Relaxed structures from a DFT study of La in place of Hf paired with a vacancy of O at the head-to-tail 90° domain wall on (011) in polar orthorhombic (Pca21) Hf0.5Zr0.5O2

They can include metastable forms and reference structures, such as a clean host or a free molecule. Learned potentials proposed many of the starting structures, and made any amorphous part.

The defect with the wall at one place (Hf43LaO175Zr44, charge +1), relaxed in r2SCAN+rVV10:
263
Lattice="7.1427 5.2514 0 0 10.5027 0 3.5713 -0.0123 39.4817" pbc="T T T"
O 1.466 3.409 0.315
O 1.465 8.66 0.316
O 4.934 3.739 0.792
O 1.52 6.109 0.804
O 4.934 8.991 0.792
O 1.521 11.361 0.804
Zr 3.212 2.512 0.94
Zr 3.212 7.764 0.94
Zr 6.752 7.956 0.879
Zr 6.751 13.207 0.877
O 5.077 6.367 1.004
O 5.079 11.619 1.005
O 6.833 9.703 2.195
O 6.832 14.954 2.194
O 2.993 4.117 2.504
O 2.993 9.368 2.504
Hf 4.885 5.068 2.633
O 7.178 7.101 2.65
Hf 4.885 10.32 2.633
O 7.179 12.352 2.649
O 3.2 6.709 2.743
O 3.2 11.96 2.744
Hf 1.356 5.424 2.773
Hf 1.356 10.675 2.773
O 4.984 8.592 3.889
O 4.983 13.843 3.889
Zr 3.033 2.78 4.426
O 1.189 3.823 4.365
O 5.415 5.961 4.372
Zr 3.033 8.031 4.426
O 1.189 9.075 4.364
O 5.416 11.212 4.373
O 1.448 1.195 4.628
O 1.448 6.446 4.628
Zr 6.689 7.721 4.573
Zr 6.689 12.973 4.572
O 3.205 4.53 5.693
O 3.205 9.782 5.693
O 3.696 7.166 6.149
O 6.505 9.305 6.149
O 3.696 12.417 6.149
O 6.505 14.557 6.149
Hf 1.225 5.08 6.21
Hf 1.225 10.332 6.21
Hf 4.902 5.412 6.341
Hf 4.902 10.663 6.341
O 6.773 6.651 6.41
O 6.773 11.902 6.41
O 1.399 3.335 7.442
O 1.399 8.587 7.442
O 4.72 3.84 7.939
O 1.877 5.946 7.928
O 4.72 9.091 7.938
O 1.876 11.197 7.928
Zr 6.564 8.03 8.008
Zr 6.564 13.282 8.007
Zr 3.1 2.466 8.117
Zr 3.1 7.718 8.117
O 4.981 6.452 8.205
O 4.981 11.703 8.205
O 6.751 4.515 9.305
O 6.752 9.766 9.303
O 2.923 4.046 9.717
O 7.258 7.152 9.716
O 2.924 9.297 9.717
O 7.259 12.404 9.715
Hf 4.76 5.09 9.779
Hf 4.76 10.341 9.78
Hf 1.325 5.398 9.908
Hf 1.325 10.649 9.909
O 3.167 6.658 9.974
O 3.167 11.909 9.974
O 4.932 3.367 11.06
O 4.933 8.618 11.061
O 1.2 3.816 11.518
O 5.357 5.987 11.491
O 1.201 9.067 11.518
O 5.358 11.238 11.491
Zr 2.989 2.738 11.591
Zr 2.989 7.99 11.592
Zr 6.663 7.747 11.668
Zr 6.663 12.999 11.667
O 1.393 1.162 11.776
O 1.393 6.413 11.775
O 3.177 4.408 13.096
O 3.177 9.659 13.097
O 6.534 4.079 13.214
O 6.534 9.328 13.216
O 3.587 1.813 13.308
O 3.585 7.063 13.309
Hf 8.313 10.344 13.382
Hf 8.314 15.597 13.385
Hf 4.914 5.373 13.472
O 6.668 6.695 13.482
Hf 4.914 10.624 13.476
O 6.665 11.947 13.478
O 1.379 3.412 14.694
O 1.38 8.664 14.694
O 1.372 0.858 15.139
O 8.496 11.358 15.137
Zr 3.227 2.671 15.202
O 5.046 3.708 15.156
Zr 3.229 7.929 15.202
O 5.041 8.965 15.158
O 4.91 6.339 15.331
Zr 6.766 7.766 15.253
O 4.909 11.587 15.333
Zr 6.772 13.007 15.252
O 3.157 4.421 16.562
O 3.155 9.669 16.581
O 6.989 4.11 16.86
Hf 5.102 5.05 16.944
O 6.984 9.371 16.857
O 2.839 1.821 16.998
O 2.818 7.081 16.991
Hf 5.096 10.313 16.968
Hf 8.631 5.411 17.098
O 6.794 6.713 17.066
Hf 8.634 10.661 17.093
O 6.784 11.963 17.07
O 5.007 3.354 18.281
O 5.011 8.601 18.27
O 4.588 5.973 18.687
O 8.793 9.055 18.715
O 4.596 11.214 18.726
O 8.782 14.305 18.73
Zr 6.96 8.018 18.75
Zr 6.951 13.254 18.754
Zr 3.296 2.454 18.903
Zr 3.289 7.731 18.893
O 8.536 6.415 18.963
O 8.53 11.669 18.959
O 6.791 4.495 20.074
O 6.788 9.761 20.079
O 3.471 4.044 20.5
O 6.322 7.149 20.482
O 3.468 9.295 20.507
Hf 8.765 10.317 20.544
O 6.312 12.38 20.504
Hf 8.754 5.063 20.563
Hf 5.082 5.404 20.591
O 3.194 1.38 20.746
O 3.212 6.657 20.726
Hf 5.077 10.631 20.674
O 8.562 8.56 21.78
O 8.604 13.818 21.826
Zr 3.369 2.735 22.343
O 5.268 3.784 22.272
O 8.088 5.938 22.314
O 5.239 9.04 22.306
O 8.199 11.207 22.306
Zr 3.415 7.991 22.366
Zr 6.905 12.898 22.444
O 5.026 6.408 22.46
Zr 6.862 7.692 22.464
O 4.994 11.649 22.549
O 3.231 4.489 23.588
O 3.212 9.745 23.644
Hf 5.252 4.975 23.916
O 7.072 3.971 24.028
O 2.721 1.901 24.075
O 7.059 9.274 24.05
O 2.991 6.999 24.177
Hf 5.203 10.31 24.151
Hf 8.652 5.429 24.283
Hf 8.665 10.65 24.288
O 6.789 11.888 24.313
O 6.674 6.562 24.421
O 5.017 8.525 25.409
O 4.964 3.692 25.549
O 8.863 9.15 25.825
O 4.585 11.296 25.838
O 8.889 14.38 25.77
Zr 7.026 8.066 25.967
Zr 6.99 13.289 25.951
Zr 3.296 2.474 26.11
O 8.63 6.496 26.138
Zr 3.215 7.879 26.078
O 8.55 11.764 26.112
O 7.048 4.522 27.052
O 6.8 9.885 27.126
O 3.32 3.944 27.698
O 6.403 7.289 27.668
O 3.511 9.355 27.659
O 6.249 12.512 27.68
Hf 8.821 5.13 27.806
O 3.218 6.705 27.788
Hf 8.735 10.359 27.76
La 5.162 5.289 27.86
Hf 5.104 10.708 27.9
O 3.25 1.407 27.95
O 8.59 13.846 28.94
O 8.523 8.635 29.031
O 5.291 9.142 29.439
O 8.085 5.958 29.476
O 8.109 11.229 29.46
Zr 3.369 2.779 29.599
O 5.24 3.752 29.631
Zr 3.425 8.046 29.563
Zr 6.852 7.743 29.725
O 5.024 11.699 29.748
Zr 6.9 12.971 29.724
O 4.962 6.57 29.884
O 3.211 4.576 30.79
O 3.221 9.809 30.757
O 7.09 4.048 31.273
O 9.852 7.167 31.291
O 7.058 9.314 31.285
Hf 5.205 10.35 31.349
O 9.795 12.463 31.26
Hf 5.208 5.097 31.374
Hf 8.663 5.416 31.507
Hf 8.659 10.677 31.488
O 6.833 6.638 31.568
O 6.798 11.905 31.552
O 5.013 8.581 32.53
O 5.025 3.348 32.585
O 4.521 5.956 33.06
O 8.858 9.11 33.054
O 4.533 11.202 33.054
O 8.859 14.371 33.063
Zr 7.005 8.044 33.156
Zr 7.006 13.298 33.16
Zr 3.326 2.478 33.286
Zr 3.319 7.729 33.262
O 8.591 11.721 33.343
O 8.599 6.473 33.36
O 6.816 4.541 34.413
O 6.812 9.787 34.41
O 3.499 4.055 34.848
O 6.291 7.168 34.841
O 3.508 9.303 34.838
O 6.301 12.415 34.844
Hf 8.811 5.101 34.934
Hf 8.805 10.354 34.928
O 3.27 1.409 35.122
Hf 5.095 5.408 35.06
O 3.259 6.663 35.114
Hf 5.099 10.658 35.062
O 8.629 8.615 36.164
O 8.631 13.867 36.165
O 5.222 3.826 36.636
O 8.206 6 36.626
O 5.221 9.078 36.637
O 8.205 11.248 36.624
Zr 3.43 2.752 36.749
Zr 3.431 8 36.742
Zr 6.901 7.759 36.818
Zr 6.902 13.01 36.821
O 5.035 6.427 36.916
O 5.039 11.68 36.919
O 10.383 9.681 38.204
O 10.383 14.933 38.203
O 7.034 4.103 38.315
O 7.033 9.353 38.315
O 9.975 12.327 38.449
Hf 5.253 5.101 38.53
O 9.976 7.075 38.452
Hf 5.252 10.351 38.53
Hf 8.647 5.387 38.634
O 6.908 6.712 38.621
Hf 8.646 10.638 38.634
O 6.911 11.963 38.623

The defect with the wall at one place (Hf43LaO175Zr44, charge +1), relaxed in r2SCAN+rVV10:
263
Lattice="7.1427 5.2514 0 0 10.5027 0 3.5713 -0.0123 39.4817" pbc="T T T"
O 1.444 3.417 0.319
O 1.445 8.668 0.32
O 4.918 3.715 0.782
O 1.46 6.113 0.767
Zr 6.735 7.939 0.827
O 4.923 8.972 0.784
O 1.478 11.362 0.765
Zr 6.737 13.184 0.827
Zr 3.193 2.509 0.88
Zr 3.198 7.769 0.88
O 5.056 6.346 0.958
O 5.057 11.595 0.96
O 6.811 9.678 2.206
O 6.809 14.933 2.186
O 2.977 4.114 2.487
O 2.981 9.375 2.485
Hf 4.863 5.056 2.57
O 7.152 7.09 2.615
Hf 4.868 10.32 2.594
O 7.132 12.333 2.623
Hf 1.335 5.418 2.725
O 3.175 6.717 2.695
Hf 1.333 10.667 2.72
O 3.185 11.967 2.699
O 4.956 8.607 3.895
O 4.96 13.863 3.906
O 5.381 5.979 4.312
O 1.172 9.063 4.341
Zr 3.015 2.759 4.381
O 1.184 3.81 4.357
Zr 3.006 8.025 4.377
O 5.374 11.22 4.352
Zr 6.677 7.738 4.519
Zr 6.671 12.963 4.529
O 1.436 1.174 4.585
O 1.43 6.422 4.59
O 3.175 4.503 5.7
O 3.179 9.768 5.704
O 3.647 7.157 6.108
O 6.498 9.301 6.134
O 3.657 12.387 6.129
O 6.495 14.553 6.127
Hf 1.213 5.069 6.189
Hf 4.885 5.411 6.217
Hf 1.201 10.324 6.169
Hf 4.89 10.637 6.3
O 6.755 6.663 6.353
O 6.773 11.889 6.373
O 1.405 8.567 7.406
O 1.363 3.322 7.451
O 4.699 3.791 7.898
O 1.878 5.945 7.94
O 4.728 9.047 7.933
O 1.77 11.213 7.932
Zr 6.551 7.998 7.991
Zr 6.598 13.243 7.969
Zr 3.062 2.401 8.07
O 4.941 6.415 8.086
Zr 3.105 7.698 8.09
O 4.973 11.656 8.175
O 6.735 4.496 9.213
O 6.755 9.751 9.27
Hf 4.715 4.981 9.541
O 2.894 3.977 9.654
O 2.907 9.28 9.677
O 7.247 12.411 9.701
O 6.977 7.006 9.802
Hf 4.764 10.316 9.776
Hf 1.315 5.435 9.909
Hf 1.302 10.656 9.914
O 3.178 11.893 9.939
O 3.292 6.568 10.048
O 4.95 8.531 11.035
O 5.003 3.698 11.176
O 1.077 3.884 11.396
O 1.103 9.157 11.452
O 5.382 11.302 11.464
Zr 2.977 2.792 11.577
Zr 2.941 8.072 11.593
O 1.417 1.267 11.738
Zr 6.753 7.885 11.704
Zr 6.671 12.982 11.736
O 1.336 6.503 11.765
O 2.918 4.529 12.678
O 3.167 9.89 12.751
O 3.718 2.015 13.306
O 3.565 7.296 13.295
O 6.455 9.361 13.286
O 6.646 14.452 13.325
O 6.749 6.71 13.414
Hf 1.231 10.364 13.385
Hf 8.289 10.387 13.432
La 4.805 5.295 13.487
Hf 4.862 10.714 13.526
O 6.716 11.916 13.577
O 1.376 3.349 14.566
O 1.443 8.64 14.657
O 1.857 0.731 15.085
O 1.882 5.963 15.102
O 4.675 9.148 15.065
Zr 6.542 8.051 15.188
Zr 6.598 13.287 15.226
Zr 3.067 2.473 15.35
O 4.726 3.758 15.257
Zr 3.115 7.748 15.351
O 4.942 11.704 15.374
O 5.005 6.575 15.51
O 6.755 4.58 16.416
O 6.746 9.813 16.383
O 2.876 4.052 16.899
O 7.315 7.216 16.886
O 2.909 9.319 16.912
O 7.257 12.423 16.917
Hf 4.758 5.102 17
Hf 4.762 10.355 16.975
Hf 8.45 5.43 17.113
Hf 8.446 10.672 17.133
O 3.168 1.406 17.178
O 3.133 6.643 17.194
O 4.941 3.352 18.211
O 4.954 8.585 18.156
O 5.446 5.96 18.686
O 8.25 9.125 18.689
O 5.434 11.207 18.679
O 8.251 14.366 18.68
Zr 2.961 2.799 18.786
Zr 2.962 8.048 18.782
Zr 6.647 7.734 18.887
Zr 6.64 12.985 18.912
O 8.518 6.474 18.969
O 8.511 11.729 18.986
O 3.151 4.545 20.039
O 3.155 9.791 20.035
O 3.665 1.916 20.47
O 6.468 4.059 20.474
O 3.676 7.172 20.467
O 6.459 9.307 20.464
Hf 8.304 5.106 20.554
Hf 8.299 10.356 20.56
Hf 4.872 5.412 20.686
O 6.707 6.667 20.74
Hf 4.868 10.662 20.688
O 6.697 11.916 20.748
O 8.479 8.62 21.79
O 8.481 13.87 21.789
O 8.905 6 22.25
O 4.744 3.831 22.262
O 4.744 9.083 22.263
O 8.904 11.254 22.251
Zr 3.065 2.51 22.447
Zr 3.066 7.763 22.444
Zr 6.535 8.004 22.367
Zr 6.536 13.259 22.374
O 4.932 6.431 22.542
O 4.928 11.685 22.545
O 6.726 4.435 23.827
O 6.726 9.687 23.826
O 2.933 4.105 23.942
O 2.933 9.356 23.942
O 7.136 7.081 24.074
O 7.135 12.332 24.077
O 3.057 1.463 24.249
Hf 4.714 5.105 24.156
O 3.059 6.715 24.247
Hf 4.715 10.355 24.156
Hf 8.463 5.39 24.259
Hf 8.462 10.641 24.26
O 4.929 3.402 25.422
O 4.929 8.654 25.423
O 4.881 6.103 25.91
O 8.602 8.981 25.898
O 4.88 11.355 25.91
O 8.601 14.233 25.898
Zr 3.181 2.506 26.047
Zr 3.181 7.757 26.046
Zr 6.785 7.946 25.984
Zr 6.784 13.197 25.986
O 8.459 6.359 26.111
O 8.46 11.61 26.111
O 6.705 4.442 27.303
O 6.705 9.693 27.302
O 3.401 4.111 27.61
O 3.401 9.362 27.61
Hf 8.651 5.061 27.74
Hf 8.651 10.312 27.74
O 3.196 1.451 27.849
O 3.196 6.702 27.849
O 6.362 7.091 27.758
O 6.362 12.342 27.759
Hf 5.039 5.416 27.88
Hf 5.039 10.667 27.88
O 8.555 8.585 28.997
O 8.554 13.836 28.997
Zr 3.362 2.772 29.533
O 5.206 3.815 29.471
O 8.124 5.954 29.48
Zr 3.362 8.023 29.533
O 5.206 9.066 29.471
O 8.124 11.205 29.48
O 4.947 6.438 29.734
Zr 6.848 7.714 29.68
O 4.947 11.689 29.734
Zr 6.848 12.965 29.681
O 3.191 4.522 30.801
O 3.191 9.774 30.801
O 7.033 4.047 31.256
Hf 5.17 5.073 31.317
O 9.843 7.158 31.256
O 7.032 9.299 31.256
Hf 5.17 10.324 31.317
O 9.843 12.409 31.257
Hf 8.637 5.404 31.448
Hf 8.637 10.655 31.449
O 6.765 6.644 31.517
O 6.765 11.895 31.517
O 4.997 3.329 32.55
O 4.997 8.58 32.55
O 4.52 5.939 33.035
O 8.818 9.083 33.046
O 4.519 11.19 33.035
O 8.818 14.335 33.046
Zr 6.974 8.023 33.115
Zr 6.974 13.275 33.115
Zr 3.295 2.46 33.225
Zr 3.296 7.711 33.224
O 8.557 6.444 33.312
O 8.557 11.696 33.312
O 6.787 4.507 34.414
O 6.787 9.758 34.412
O 3.472 4.039 34.824
O 6.281 7.144 34.823
O 3.472 9.291 34.824
O 6.28 12.396 34.822
Hf 8.779 5.083 34.887
Hf 8.778 10.334 34.888
Hf 5.07 5.391 35.017
Hf 5.07 10.642 35.016
O 3.228 1.4 35.081
O 3.229 6.651 35.081
O 8.606 8.612 36.169
O 8.607 13.864 36.169
O 5.192 3.808 36.626
O 8.184 5.983 36.599
O 5.194 9.059 36.625
O 8.183 11.233 36.598
Zr 3.406 2.731 36.699
Zr 3.406 7.982 36.699
Zr 6.874 7.741 36.775
Zr 6.875 12.994 36.774
O 5.003 6.405 36.883
O 5.003 11.656 36.883
O 10.36 9.651 38.208
O 10.361 14.902 38.207
O 7.003 4.075 38.319
O 7.004 9.324 38.321
O 9.957 7.055 38.418
O 9.954 12.307 38.417
Hf 5.224 5.088 38.493
Hf 5.224 10.338 38.49
Hf 8.624 5.368 38.58
O 6.872 6.691 38.589
Hf 8.623 10.619 38.584
O 6.874 11.943 38.585

The defect with the wall at one place (Hf43LaO175Zr44, charge +1), relaxed in r2SCAN+rVV10:
263
Lattice="7.1427 5.2514 0 0 10.5027 0 3.5713 -0.0123 39.4817" pbc="T T T"
O 1.444 3.415 0.303
O 1.444 8.667 0.303
O 4.919 3.728 0.774
O 1.479 6.113 0.771
Zr 6.735 7.943 0.842
O 4.919 8.979 0.774
O 1.479 11.365 0.771
Zr 6.735 13.194 0.842
Zr 3.196 2.516 0.896
Zr 3.195 7.767 0.897
O 5.058 6.354 0.969
O 5.059 11.606 0.969
O 6.815 9.688 2.182
O 6.815 14.939 2.182
O 2.98 4.118 2.484
O 2.98 9.37 2.483
Hf 4.872 5.065 2.599
O 7.147 7.087 2.625
Hf 4.871 10.316 2.598
O 7.148 12.339 2.625
Hf 1.338 5.418 2.734
O 3.181 6.713 2.706
Hf 1.339 10.67 2.735
O 3.181 11.964 2.706
O 4.966 8.592 3.876
O 4.966 13.843 3.877
O 1.177 3.812 4.345
O 1.178 9.063 4.345
O 5.391 11.209 4.348
Zr 3.019 2.771 4.391
O 5.39 5.957 4.35
Zr 3.019 8.022 4.391
Zr 6.673 7.714 4.539
Zr 6.675 12.968 4.54
O 1.437 1.181 4.596
O 1.437 6.432 4.596
O 3.19 4.517 5.681
O 3.191 9.77 5.678
O 3.679 7.156 6.128
O 6.493 9.297 6.13
O 3.678 12.408 6.128
O 6.495 14.55 6.13
Hf 1.213 5.07 6.178
Hf 1.215 10.323 6.18
Hf 4.889 5.402 6.309
Hf 4.889 10.656 6.304
O 6.765 6.646 6.382
O 6.765 11.897 6.381
O 1.389 3.324 7.423
O 1.391 8.576 7.419
O 4.708 3.829 7.926
O 1.868 5.932 7.908
O 4.703 9.078 7.923
O 1.866 11.185 7.912
Zr 6.556 8.021 7.977
Zr 6.557 13.275 7.979
Zr 3.092 2.452 8.086
Zr 3.088 7.697 8.085
O 4.976 6.438 8.18
O 4.975 11.69 8.177
O 6.745 9.773 9.246
O 6.75 4.52 9.258
O 2.906 4.032 9.705
O 7.253 7.152 9.703
O 2.903 9.275 9.708
Hf 4.749 10.317 9.732
O 7.269 12.411 9.696
Hf 4.757 5.071 9.753
Hf 1.31 5.395 9.876
Hf 1.315 10.648 9.883
O 3.18 6.639 9.959
O 3.175 11.89 9.957
O 4.946 3.333 11.01
O 4.947 8.596 11.031
O 5.42 11.202 11.449
Zr 2.965 2.758 11.55
O 1.132 3.821 11.49
O 5.418 5.94 11.482
O 1.14 9.08 11.511
Zr 2.969 7.998 11.552
Zr 6.656 7.693 11.656
Zr 6.661 12.973 11.653
O 1.394 1.169 11.761
O 1.391 6.422 11.754
O 3.163 4.487 12.887
O 3.153 9.731 12.892
O 3.648 1.882 13.267
O 6.488 4.028 13.274
O 3.65 7.102 13.267
O 6.5 9.275 13.273
Hf 8.318 10.314 13.329
Hf 4.89 5.353 13.449
Hf 4.89 10.622 13.362
Hf 8.324 15.571 13.357
O 6.739 6.619 13.521
O 6.711 11.899 13.498
O 1.397 3.323 14.597
O 1.321 8.584 14.608
O 4.788 8.961 15.05
O 1.785 0.747 15.121
O 4.818 3.729 15.112
O 1.65 5.989 15.085
Zr 6.625 7.916 15.138
Zr 3.126 2.442 15.245
Zr 3.052 7.661 15.21
O 4.919 11.586 15.24
Zr 6.581 13.158 15.164
O 4.937 6.32 15.329
O 2.911 9.263 16.608
O 6.727 9.578 16.605
O 2.967 4.036 16.741
Hf 4.707 10.173 16.709
O 6.765 4.341 16.758
O 7.097 7.008 16.874
Hf 4.747 5.053 16.972
O 3.06 6.663 17.044
O 6.935 12.187 16.965
Hf 8.491 5.381 17.108
Hf 8.441 10.636 17.086
O 3.322 11.765 17.262
O 4.907 3.309 18.294
O 4.854 8.96 18.418
O 8.553 9.036 18.548
O 8.67 14.345 18.643
O 4.898 6.218 18.684
Zr 3.017 2.669 18.842
Zr 6.726 7.948 18.792
Zr 6.871 13.354 18.766
O 8.389 6.45 18.907
Zr 3.168 7.733 18.905
O 8.517 11.688 18.913
O 6.699 4.578 20.046
O 6.878 9.665 20
O 3.353 4.182 20.37
O 3.17 9.24 20.489
O 6.414 12.473 20.472
O 3.075 1.54 20.583
Hf 8.595 5.135 20.604
O 6.285 7.183 20.598
Hf 8.644 10.391 20.626
La 4.999 10.592 20.649
Hf 5.013 5.466 20.739
O 3.188 6.705 20.7
O 8.511 8.644 21.827
O 8.438 13.912 21.903
O 5.162 3.881 22.237
O 8.072 6.014 22.325
O 8.061 11.261 22.321
Zr 3.302 2.807 22.396
Zr 3.26 8.047 22.42
O 5.136 9.017 22.426
Zr 6.756 13.008 22.542
O 4.914 6.453 22.58
Zr 6.809 7.747 22.572
O 4.868 11.825 22.684
O 3.136 4.568 23.603
O 3.127 9.833 23.625
O 2.592 1.966 24.105
O 6.959 4.083 24.102
O 2.645 7.182 24.13
O 6.996 9.331 24.105
Hf 5.105 5.11 24.186
Hf 5.112 10.36 24.191
Hf 8.572 5.438 24.325
Hf 8.581 10.69 24.34
O 6.71 6.673 24.387
O 6.744 11.917 24.38
O 4.925 3.338 25.359
O 4.939 8.608 25.406
O 4.448 5.962 25.892
O 8.787 9.136 25.897
O 4.443 11.218 25.891
O 8.78 14.375 25.887
Zr 6.921 8.07 25.995
Zr 6.917 13.314 25.983
Zr 3.236 2.481 26.099
Zr 3.244 7.737 26.118
O 8.508 6.484 26.178
O 8.511 11.739 26.191
O 6.725 4.577 27.188
O 6.732 9.834 27.197
O 3.449 4.054 27.678
O 6.209 7.195 27.682
O 3.44 9.309 27.684
O 6.2 12.451 27.676
Hf 8.723 5.101 27.757
Hf 8.731 10.353 27.763
Hf 5.028 5.433 27.892
Hf 5.024 10.687 27.887
O 3.165 1.409 27.957
O 3.173 6.659 27.963
O 8.527 8.588 28.936
O 8.525 13.839 28.936
Zr 3.379 2.803 29.55
O 5.238 3.872 29.468
O 8.038 5.956 29.46
O 5.237 9.123 29.466
O 8.04 11.21 29.462
Zr 3.378 8.057 29.556
Zr 6.835 7.727 29.67
O 4.96 11.73 29.747
Zr 6.834 12.979 29.667
O 4.962 6.481 29.752
O 3.178 4.569 30.761
O 3.179 9.82 30.764
O 9.802 7.19 31.247
O 9.801 12.442 31.249
O 7.038 4.05 31.25
Hf 5.179 5.097 31.323
O 7.038 9.302 31.25
Hf 5.179 10.349 31.322
Hf 8.621 5.428 31.453
O 6.763 6.655 31.527
Hf 8.622 10.68 31.453
O 6.761 11.906 31.525
O 4.982 3.339 32.518
O 4.983 8.59 32.517
O 4.499 5.954 33.029
O 8.821 9.112 33.035
O 4.499 11.205 33.028
O 8.821 14.364 33.036
Zr 6.972 8.044 33.117
Zr 6.972 13.295 33.117
Zr 3.288 2.475 33.232
Zr 3.288 7.727 33.233
O 8.554 6.47 33.317
O 8.553 11.722 33.317
O 6.779 4.534 34.387
O 6.779 9.785 34.388
O 3.473 4.051 34.816
O 6.265 7.167 34.815
O 3.473 9.302 34.816
O 6.265 12.419 34.815
Hf 8.776 5.099 34.891
Hf 8.776 10.35 34.891
Hf 5.065 5.409 35.023
Hf 5.066 10.661 35.023
O 3.227 1.41 35.085
O 3.227 6.661 35.086
O 8.601 8.619 36.147
O 8.601 13.871 36.147
O 5.195 3.826 36.615
O 8.174 5.993 36.595
O 5.195 9.077 36.615
O 8.174 11.245 36.595
Zr 3.404 2.748 36.706
Zr 3.404 7.999 36.707
Zr 6.873 7.754 36.782
Zr 6.873 13.005 36.782
O 5.004 6.425 36.887
O 5.004 11.676 36.887
O 10.36 9.674 38.185
O 10.359 14.925 38.185
O 7.006 4.089 38.305
O 7.006 9.34 38.305
O 9.947 7.073 38.418
O 9.948 12.324 38.418
Hf 5.226 5.097 38.495
Hf 5.226 10.349 38.496
Hf 8.622 5.381 38.593
O 6.878 6.703 38.591
Hf 8.622 10.632 38.593
O 6.878 11.955 38.591
